Relaxed surfaces of La4Pb2C (I4/mmm)

Miller indices refer to the conventional cell with roughly a = 5.2 Å, c = 16.8 Å. A slab's termination, or an adsorbate's site, needn't be the most stable one. Unless it was free, the lattice is the bulk crystal's, which may come from another functional.

A (001) slab (2 C, 8 La and 4 Pb atoms), relaxed in r2SCAN with the first 4 atoms held:
14
Lattice="5.1374 0 0 0 5.1374 0 0 0 29.7258" pbc="T T F"
Pb 2.569 2.569 12.989
La 0 0 13.379
La 2.569 2.569 16.347
Pb 0 0 16.736
La 0 0 7.779
Pb 2.569 2.569 8.113
C 0 0 10.144
La 2.569 0 10.439
La 0 2.569 10.439
La 2.569 0 19.287
La 0 2.569 19.287
C 2.569 2.569 19.582
Pb 0 0 21.613
La 2.569 2.569 21.946

A (112) slab (4 C, 16 La and 8 Pb atoms), relaxed in r2SCAN with the first 11 atoms held:
28
Lattice="7.2654 0 0 0 9.2683 0 0 0 28.0714" pbc="T T F"
La 1.816 5.709 11.896
La 5.449 5.709 11.896
La 3.633 2.44 12.478
Pb 0 2.798 12.631
C 3.633 4.997 13.567
Pb 0 7.195 14.504
La 3.633 7.554 14.657
La 1.816 4.285 15.238
La 5.449 4.285 15.238
La 0 1.016 15.82
Pb 3.633 1.374 15.973
Pb 0 0.637 8.007
La 3.633 1.201 8.439
La 1.737 7.058 8.477
La 5.529 7.058 8.477
Pb 3.633 4.244 9.342
La 0 3.622 9.356
C 0 6.551 10.093
Pb 3.633 8.568 11.117
La 0 8.929 11.309
C 0 3.275 16.837
Pb 3.633 5.773 17.666
La 0 6.564 17.727
C 3.633 1.786 18.333
La 1.705 2.985 18.716
La 5.56 2.985 18.716
La 3.633 8.811 18.852
Pb 0 0.086 19.204

A (312) slab (14 C, 56 La and 28 Pb atoms), relaxed in r2SCAN with the first 40 atoms held:
98
Lattice="15.6288 0 0 -4.2378 18.0457 0 0 0 26.8111" pbc="T T F"
La 6.583 1.844 11.532
Pb 13.125 6.674 11.459
La 4.464 10.867 11.532
Pb 11.006 15.697 11.459
La 2.955 2.888 11.81
La 9.71 7.399 11.81
La 0.836 11.911 11.81
La 7.591 16.422 11.81
La -0.672 3.931 12.087
La -2.791 12.954 12.087
Pb 6.295 8.124 12.16
Pb 4.177 17.147 12.16
C 0.844 1.661 12.608
C -1.275 10.684 12.608
Pb 8.903 4.22 13.055
La 0.242 8.413 13.128
Pb 6.784 13.243 13.055
La -1.877 17.436 13.128
La 14.362 0.434 13.406
La 5.488 4.945 13.406
La 12.243 9.457 13.406
La 3.369 13.968 13.406
La 10.735 1.477 13.683
La 8.616 10.5 13.683
Pb 2.074 5.67 13.756
Pb -0.045 14.693 13.756
C 10.132 8.23 14.204
C 8.013 17.253 14.204
Pb 4.681 1.766 14.651
La 11.649 5.959 14.724
Pb 2.562 10.789 14.651
La 9.53 14.982 14.724
La 1.267 2.491 15.001
La 8.021 7.003 15.001
La -0.852 11.514 15.001
La 5.903 16.026 15.001
La 4.394 8.046 15.279
La 2.275 17.069 15.279
Pb 13.481 3.216 15.352
Pb 11.362 12.239 15.352
La 8.972 16.864 8.403
Pb 7.947 2.561 8.516
Pb 5.835 11.538 8.53
La 11.249 7.763 8.601
La 4.575 3.08 8.656
La 2.447 12.095 8.661
La -2.406 15.798 8.879
La -0.243 6.791 9.033
Pb 1.373 4.174 9.19
C 11.149 16.772 9.237
Pb -0.78 13.084 9.251
La 9.811 0.241 9.447
La 7.755 9.218 9.396
C 9.625 6.471 9.484
C 7.487 15.383 9.549
La 7.268 5.36 9.93
La 5.166 14.372 9.919
Pb 3.817 0.141 10.109
La 0.338 0.981 10.08
La 10.712 4.307 10.092
Pb 1.697 9.139 10.101
La 8.614 13.324 10.074
La -1.697 10.044 10.171
Pb 12.586 1.52 10.625
Pb 10.531 10.518 10.594
La 3.581 6.368 10.697
La 1.42 15.386 10.696
C 5.052 4.213 10.805
C 2.921 13.215 10.804
C 5.925 5.678 16.006
C 3.818 14.721 16.007
La 7.395 3.522 16.114
La 5.319 12.55 16.115
Pb -1.609 8.37 16.186
Pb -3.792 17.418 16.217
La 8.435 17.892 16.64
Pb 9.28 0.751 16.71
La 0.264 5.583 16.72
La 10.638 8.91 16.731
Pb 7.16 9.75 16.702
La -1.875 14.612 16.737
La 3.709 4.531 16.881
La 1.573 13.564 16.892
C 1.351 3.419 17.327
C -0.748 12.553 17.262
La 3.222 0.672 17.415
La 1.166 9.649 17.365
Pb 9.604 5.717 17.621
C 11.218 11.164 17.574
Pb 7.519 14.852 17.56
La 11.22 3.1 17.778
La 9.145 12.138 17.932
La -0.273 2.127 18.21
La 6.402 6.811 18.155
La 4.292 15.841 18.15
Pb 3.03 7.329 18.295
Pb 0.904 16.398 18.281
La -2.233 11.072 18.409

A (301) slab (12 C, 48 La and 24 Pb atoms), relaxed in r2SCAN with the first 30 atoms held:
84
Lattice="10.2748 0 0 -2.5687 25.7088 0 0 0 25.8634" pbc="T T F"
La 2.569 22.43 11.228
La 7.706 22.43 11.228
La 0 25.196 11.506
C 2.569 25.196 11.506
La 5.137 25.196 11.506
C 7.706 25.196 11.506
La 0 2.252 11.783
La 5.137 2.252 11.783
Pb 0 5.593 12.119
Pb 5.137 5.593 12.119
La 2.569 7.971 12.357
La 7.706 7.971 12.357
Pb 0 10.349 12.596
Pb 5.137 10.349 12.596
La 0 13.689 12.932
La 5.137 13.689 12.932
C 0 16.455 13.209
La 2.569 16.455 13.209
C 5.137 16.455 13.209
La 7.706 16.455 13.209
La 0 19.22 13.487
La 5.137 19.22 13.487
Pb 0 22.561 13.823
Pb 5.137 22.561 13.823
La 2.569 24.939 14.061
La 7.706 24.939 14.061
Pb 2.569 1.608 14.3
Pb 7.706 1.608 14.3
La 2.569 4.948 14.636
La 7.706 4.948 14.636
La 2.76 16.944 8.023
La 7.517 16.944 8.023
La -0.001 14.557 8.091
C -0.003 16.981 8.153
C 5.137 17.586 8.266
La -0.001 19.641 8.749
La 5.136 19.876 8.834
La 2.564 25.454 8.944
La 7.709 25.458 8.943
Pb 5.139 23.149 9.021
Pb -0.001 22.95 9.094
Pb 2.57 2.117 9.523
Pb 7.704 2.134 9.548
La 0.003 8.33 9.637
La 5.134 8.305 9.683
La 2.558 5.265 10.001
La 7.716 5.287 9.996
C 2.57 8.581 9.966
C 7.706 8.568 9.965
Pb 2.457 14.364 10.252
Pb 7.817 14.36 10.253
La 2.557 10.971 10.497
La 7.719 10.964 10.495
La 5.138 16.506 10.583
La -0.001 16.795 10.685
Pb 2.571 19.036 10.792
Pb 7.702 19.037 10.793
La 0 7.649 14.853
La 5.138 7.76 14.861
C 2.567 7.807 15.093
C 7.707 7.805 15.094
La 2.43 10.372 15.293
La 7.845 10.371 15.294
Pb 2.665 13.843 15.28
Pb 7.61 13.842 15.278
La 5.134 16.346 15.75
Pb 7.743 18.635 15.664
Pb 2.534 18.66 15.653
La 0.003 16.22 15.772
La 2.569 21.836 15.822
La 7.707 21.784 15.803
La 5.14 1.82 16.52
La -0.002 1.871 16.519
C 2.569 25.09 16.571
C 7.706 25.185 16.589
La -0.013 24.77 16.72
La 5.151 24.768 16.721
Pb 5.137 5.118 16.824
Pb 0 5.177 16.97
La 5.139 12.879 17.186
La 2.625 7.4 17.544
La 7.65 7.399 17.545
Pb 5.138 9.822 17.45
Pb 0 9.533 17.593

A (312) slab (7 C, 28 La and 14 Pb atoms), relaxed in r2SCAN with the first 18 atoms held:
49
Lattice="9.2683 0 0 3.573 15.2148 0 0 0 26.3639" pbc="T T F"
La 5.709 6.474 11.362
La 12.129 14.081 11.362
La 10.284 10.788 11.64
Pb 4.222 3.315 11.713
C 3.573 11.746 12.16
Pb 8.619 4.961 12.608
La 6.13 12.703 12.681
La 7.133 1.803 12.958
La 4.285 9.41 12.958
La 2.44 6.117 13.236
Pb 9.219 13.859 13.309
C 4.997 7.074 13.756
Pb 0.775 0.29 14.204
La 7.554 8.032 14.276
La 5.709 4.739 14.554
La 12.129 12.346 14.554
La 3.864 1.446 14.832
Pb 10.643 9.188 14.905
Pb 10.033 3.674 8.096
La 8.761 0.516 8.225
La 5.716 8.055 8.153
La 7.596 11.902 8.537
Pb 10.534 12.819 8.774
La 3.485 4.956 8.958
C 6.61 6.179 9.039
La 7.121 3.631 9.455
Pb 5.749 14.298 9.647
La 8.964 6.724 9.653
La 4.075 11.196 9.718
Pb 2.848 7.985 10.125
La 5.287 0.279 10.282
C 7.808 1.229 10.377
Pb 7.152 9.664 10.906
La 1.056 2.207 11.144
C 6.524 2.403 15.56
La 8.943 3.372 15.698
Pb 5.752 10.888 15.707
Pb 2.829 4.525 16.233
La 4.428 7.731 16.265
La 8.915 12.037 16.328
La 10.703 15.18 16.438
C 11.179 12.687 16.827
La 5.147 13.867 16.913
Pb 7.238 6.027 17.124
C 2.349 8.832 17.132
La 10.24 7.002 17.497
La 5.52 3.137 17.705
Pb 7.816 15.172 17.856
La 3.009 10.906 17.971

A (110) slab (4 C, 16 La and 8 Pb atoms), relaxed in r2SCAN with the first 12 atoms held:
28
Lattice="7.2654 0 0 -3.6327 8.5267 0 0 0 30.1707" pbc="T T F"
C 3.633 0 13.269
Pb 0 2.39 13.269
La 3.633 2.78 13.269
La 0 5.747 13.269
Pb 3.633 6.137 13.269
La 1.816 0 15.085
La 5.449 0 15.085
C 0 0 16.902
Pb 3.633 2.39 16.902
La 0 2.78 16.902
La 3.633 5.747 16.902
Pb 0 6.137 16.902
La 5.277 0 8.118
C 7.056 0 9.589
Pb 3.876 2.477 9.807
Pb 0.243 6.05 9.807
La 0.039 2.742 9.893
La 3.671 5.785 9.893
La 2.046 0 11.119
La 5.615 0 11.643
La 1.982 0 18.528
La 5.679 0 19.052
La 3.671 2.742 20.278
La 0.039 5.785 20.278
Pb 0.243 2.477 20.364
Pb 3.876 6.05 20.364
C 3.424 0 20.582
La 1.644 0 22.053

A (101) slab (6 C, 24 La and 12 Pb atoms), relaxed in r2SCAN with the first 18 atoms held:
42
Lattice="5.1374 0 0 0 17.8105 0 0 0 30.3971" pbc="T T F"
La 0 7.423 12.739
C 2.569 7.423 12.739
C 0 16.329 12.739
La 2.569 16.329 12.739
La 0 1.18 13.541
La 2.569 10.085 13.541
Pb 0 4.394 14.509
Pb 2.569 13.299 14.509
La 2.569 6.682 15.199
La 0 15.588 15.199
Pb 2.569 0.065 15.888
Pb 0 8.971 15.888
La 2.569 3.28 16.856
La 0 12.185 16.856
La 0 5.941 17.658
C 2.569 5.941 17.658
C 0 14.847 17.658
La 2.569 14.847 17.658
La 2.569 0.056 7.849
C 0 0.551 8.108
La 0 2.63 9.183
La 2.569 11.733 9.517
Pb 2.569 14.765 9.683
Pb 0 5.822 9.922
La 0 16.837 10.091
La 2.569 7.926 10.23
Pb 2.569 1.453 11.02
Pb 0 10.404 11.01
La 2.569 4.693 12.07
La 0 13.73 12.113
La 2.569 8.541 18.284
La 0 17.577 18.327
Pb 0 3.007 19.377
Pb 2.569 11.866 19.387
La 0 14.344 20.168
La 2.569 5.433 20.306
Pb 2.569 16.448 20.475
Pb 0 7.505 20.714
La 0 10.537 20.88
La 2.569 1.83 21.214
C 2.569 3.909 22.289
La 0 4.404 22.548

A (323) slab (8 C, 32 La and 16 Pb atoms), relaxed in r2SCAN with the first 22 atoms held:
56
Lattice="11.7765 0 0 0.5497 13.8264 0 0 0 26.9168" pbc="T T F"
La 7.523 1.883 11.401
La 1.681 4.228 11.385
Pb 9.574 9.599 11.966
C 9.535 0.089 12.076
La 3.922 7.002 12.076
Pb 10.046 4.406 12.186
La 12.005 7.432 12.783
La 6.163 9.777 12.767
La 12.098 12.121 12.752
Pb 1.73 1.321 13.348
C 2.241 5.637 13.458
La 8.404 12.551 13.458
Pb 2.752 9.954 13.568
La 10.096 1.498 14.149
La 4.254 3.843 14.134
La 4.711 12.98 14.165
Pb 6.213 6.869 14.73
La 0.56 4.273 14.841
C 6.723 11.186 14.841
Pb 6.685 1.676 14.951
La 2.801 7.047 15.532
La 8.736 9.392 15.516
Pb 8.665 6.686 8.202
La 11.426 4.792 8.738
La 5.162 6.528 8.788
La 11.069 9.189 8.975
La 7.117 9.538 9.023
Pb 1.002 12.266 9.443
C 1.024 2.811 9.48
Pb 1.82 7.206 9.602
C 9.18 10.355 9.717
La 9.362 12.617 9.849
La 2.843 1.209 9.85
La 3.394 10.319 10.283
La 11.097 1.426 10.424
C 5.779 8.076 10.587
Pb 5.092 4 10.904
Pb 5.957 12.692 10.872
La 7.652 6.553 11.388
La 8.476 4.602 15.46
Pb 10.657 12.384 16.099
Pb 11.281 7.342 16.425
C 10.676 2.82 16.537
La 1.403 10.44 16.542
La 1.005 1.103 16.638
La 4.989 9.838 16.59
La 7.266 12.338 16.918
Pb 3.962 12.862 17.483
La 9.065 1.403 17.611
Pb 2.67 4.209 17.61
La 5.055 2.074 17.808
C 3.599 8.005 17.75
La 5.47 6.389 17.964
La 10.94 4.468 18.239
Pb 7.588 3.99 18.768
La 1.893 7.159 18.93

A (113) slab (7 C, 28 La and 14 Pb atoms), relaxed in r2SCAN with the first 21 atoms held:
49
Lattice="7.2654 0 0 3.6327 20.2383 0 0 0 25.3104" pbc="T T F"
Pb 3.633 7.242 10.881
La 1.816 4.251 11.125
La 5.449 4.251 11.125
La 7.265 7.571 11.091
C 7.265 14.37 11.125
La 3.633 0.93 11.158
Pb 7.265 1.259 11.368
Pb 3.633 16.384 12.412
La 7.265 16.712 12.621
C 3.633 3.273 12.655
La 3.633 10.072 12.689
La 5.449 13.392 12.655
La 9.082 13.392 12.655
Pb 7.265 10.4 12.899
Pb 7.265 5.286 13.942
La 1.816 2.295 14.186
La 5.449 2.295 14.186
La 3.633 5.615 14.152
C 3.633 12.414 14.186
La 3.633 19.213 14.219
Pb 7.265 19.541 14.429
La 1.758 6.114 7.932
La 5.507 6.114 7.932
Pb 7.265 9.037 8.098
La 7.265 2.899 8.343
Pb 3.633 3.295 8.375
La 3.633 9.494 8.533
C 7.265 5.164 9.376
La 5.572 15.237 9.362
La 8.959 15.237 9.362
Pb 7.265 18.185 9.616
La 7.265 11.802 9.92
Pb 3.633 12.319 9.898
La 3.633 18.593 9.916
C 3.633 16.281 10.03
C 7.265 10.503 15.281
La 7.265 8.191 15.394
Pb 7.265 14.465 15.412
La 3.633 14.982 15.39
Pb 3.633 8.598 15.695
C 7.265 1.381 15.935
La 5.326 11.546 15.949
La 9.205 11.546 15.949
La 7.265 17.289 16.778
Pb 3.633 3.251 16.935
La 7.265 3.646 16.967
Pb 3.633 17.746 17.213
La 1.758 0.431 17.379
La 5.507 0.431 17.379

A (116) slab (5 C, 20 La and 10 Pb atoms), relaxed in r2SCAN with the first 12 atoms held:
35
Lattice="7.2654 0 0 0 13.8374 0 0 0 26.7831" pbc="T T F"
Pb 3.633 11.981 11.891
C 3.633 7.647 12.248
La 0 12.221 12.198
La 0 3.074 12.297
Pb 3.633 3.314 12.604
La 1.816 6.217 13.367
La 5.449 6.217 13.367
Pb 0 9.12 14.13
La 3.633 9.36 14.437
La 3.633 0.213 14.535
C 0 4.786 14.486
Pb 0 0.453 14.842
La 0 8.632 8.129
Pb 3.633 9.056 8.245
La 1.741 11.873 8.711
La 5.525 11.873 8.711
C 0 10.517 9.826
Pb 0 0.735 9.881
La 3.633 6.159 10.206
La 3.633 1.011 10.422
Pb 0 6.21 10.394
La 1.818 9.168 11.199
La 5.447 9.168 11.199
La 1.819 3.321 15.616
La 5.447 3.321 15.616
Pb 3.633 6.29 16.29
La 0 6.348 16.529
La 0 11.415 16.457
Pb 3.633 11.761 16.875
C 3.633 2.127 17
C 0 13.632 17.153
La 1.89 0.594 18.183
La 5.375 0.594 18.183
Pb 0 3.624 18.573
La 3.633 3.949 18.623

A (215) slab (12 C, 48 La and 24 Pb atoms), relaxed in r2SCAN with the first 30 atoms held:
84
Lattice="11.7765 0 0 -0.5709 20.0571 0 0 0 27.073" pbc="T T F"
La 5.043 5.078 11.631
La 10.645 15.107 11.631
Pb 7.333 2.482 12.201
La 1.349 4.51 12.231
Pb 1.159 12.511 12.201
La 6.952 14.538 12.231
La 3.922 1.756 12.584
C 6.723 6.771 12.584
La 9.525 11.785 12.584
C 0.55 16.799 12.584
La 0.321 9.032 12.936
La 5.924 19.06 12.936
Pb 0.511 1.03 12.966
Pb 6.114 11.059 12.966
La 8.404 8.463 13.537
La 2.231 18.492 13.537
Pb 10.695 5.868 14.107
La 4.711 7.895 14.137
Pb 4.521 15.896 14.107
La 10.314 17.924 14.137
C 4.482 0.128 14.489
La 7.284 5.142 14.489
C 10.085 10.156 14.489
La 1.11 15.17 14.489
La 9.856 2.389 14.842
La 3.683 12.417 14.842
Pb 3.873 4.416 14.872
Pb 9.475 14.444 14.872
La 6.163 1.82 15.442
La -0.011 11.849 15.442
La 9.819 18.514 7.869
Pb 0.015 15.657 8.516
Pb 6.449 5.239 8.595
La 3.129 4.997 8.739
La 8.541 14.979 8.719
La 5.712 17.404 9.013
La 0.167 7.362 9.101
C 10.847 20.047 9.112
La 1.634 1.551 9.428
La 5.542 2.191 9.379
Pb 11.492 4.243 9.361
La 7.393 11.636 9.355
La 11.092 12.357 9.38
Pb 5.198 14.238 9.435
C 3.547 3.219 10.336
La 6.301 8.133 10.443
Pb 9.713 9.183 10.356
C 9.122 13.309 10.413
Pb 3.54 19.189 10.402
La 9.941 1.144 10.557
C 5.892 10.496 10.606
La 0.245 18.344 10.577
La 3.731 11.216 10.655
La 8.781 5.429 11.031
Pb 2.779 7.587 11.031
La 2.499 15.519 10.985
Pb 8.348 17.617 10.97
La 2.425 1.469 16.042
Pb 7.856 19.368 16.042
Pb 2.287 9.339 16.103
La 8.135 11.436 16.088
La 6.904 15.739 16.418
La 1.264 5.754 16.516
La 10.39 8.612 16.496
C 4.742 16.46 16.467
La 4.334 18.823 16.63
C 7.659 3.68 16.737
Pb 7.095 7.767 16.671
C 1.513 13.646 16.66
Pb 0.922 17.772 16.717
La 9.572 5.347 17.646
Pb 5.436 12.718 17.638
Pb 11.49 2.655 17.713
La 5.664 4.707 17.694
La 11.319 14.598 17.694
La 3.241 15.319 17.718
C 11.564 6.908 17.961
La 10.467 19.594 17.972
La 4.922 9.551 18.06
La 8.076 1.901 18.334
La 2.094 11.976 18.354
Pb 4.757 1.66 18.478
Pb 10.619 11.298 18.557
La 0.816 8.442 19.204
